Relaxed crystal structures

Sr4Nb4O11N (P4/m), no spin, relaxed in r2SCAN:
{"group": "P4/m", "cell": {"a": 5.665, "c": 8.147}, "sites": [["Sr", "2e", 0, 0.5, 0], ["Sr", "2f", 0, 0.5, 0.5], ["Nb", "2g", 0, 0, 0.2491], ["Nb", "2h", 0.5, 0.5, 0.2579], ["O", "1a", 0, 0, 0], ["O", "1b", 0, 0, 0.5], ["O", "1c", 0.5, 0.5, 0], ["O", "8l", 0.2144, 0.2826, 0.2479], ["N", "1d", 0.5, 0.5, 0.5]]}

Sr8Nb8O24N (Pmmm), no spin, relaxed in r2SCAN:
{"group": "Pmmm", "cell": {"a": 8.059, "b": 8.067, "c": 8.082}, "sites": [["Sr", "4u", 0, 0.2319, 0.2629], ["Sr", "4v", 0.5, 0.2653, 0.2403], ["Nb", "2i", 0.2485, 0, 0], ["Nb", "2j", 0.2618, 0, 0.5], ["Nb", "2k", 0.2185, 0.5, 0], ["Nb", "2l", 0.2509, 0.5, 0.5], ["O", "1a", 0, 0, 0], ["O", "1b", 0.5, 0, 0], ["O", "1c", 0, 0, 0.5], ["O", "1f", 0.5, 0.5, 0], ["O", "1g", 0, 0.5, 0.5], ["O", "1h", 0.5, 0.5, 0.5], ["O", "2r", 0, 0.5, 0.1374], ["O", "4w", 0.2476, 0, 0.2486], ["O", "4x", 0.2791, 0.5, 0.2541], ["O", "4y", 0.2375, 0.2515, 0], ["O", "4z", 0.2463, 0.2511, 0.5], ["N", "1d", 0.5, 0, 0.5]]}

Sr8Nb8O24N (Pmm2), no spin, relaxed in r2SCAN:
{"group": "Pmm2", "cell": {"a": 8.048, "b": 8.074, "c": 8.116}, "sites": [["Sr", "2g", 0, 0.2656, 0], ["Sr", "2g", 0, 0.2683, 0.4778], ["Sr", "2h", 0.5, 0.2273, 0.5051], ["Sr", "2h", 0.5, 0.228, 0.9731], ["Nb", "2e", 0.2103, 0, 0.7388], ["Nb", "2e", 0.2514, 0, 0.2391], ["Nb", "2f", 0.2496, 0.5, 0.7386], ["Nb", "2f", 0.2559, 0.5, 0.2386], ["O", "1a", 0, 0, 0.2365], ["O", "1a", 0, 0, 0.5899], ["O", "1b", 0, 0.5, 0.24], ["O", "1b", 0, 0.5, 0.7383], ["O", "1c", 0.5, 0, 0.2421], ["O", "1c", 0.5, 0, 0.7422], ["O", "1d", 0.5, 0.5, 0.2381], ["O", "1d", 0.5, 0.5, 0.7387], ["O", "2e", 0.2796, 0, 0.4835], ["O", "2e", 0.2816, 0, 0.9973], ["O", "2f", 0.25, 0.5, 0.4886], ["O", "2f", 0.2498, 0.5, 0.9886], ["O", "4i", 0.2387, 0.249, 0.7371], ["O", "4i", 0.2484, 0.2506, 0.2394], ["N", "1a", 0, 0, 0.8686]]}
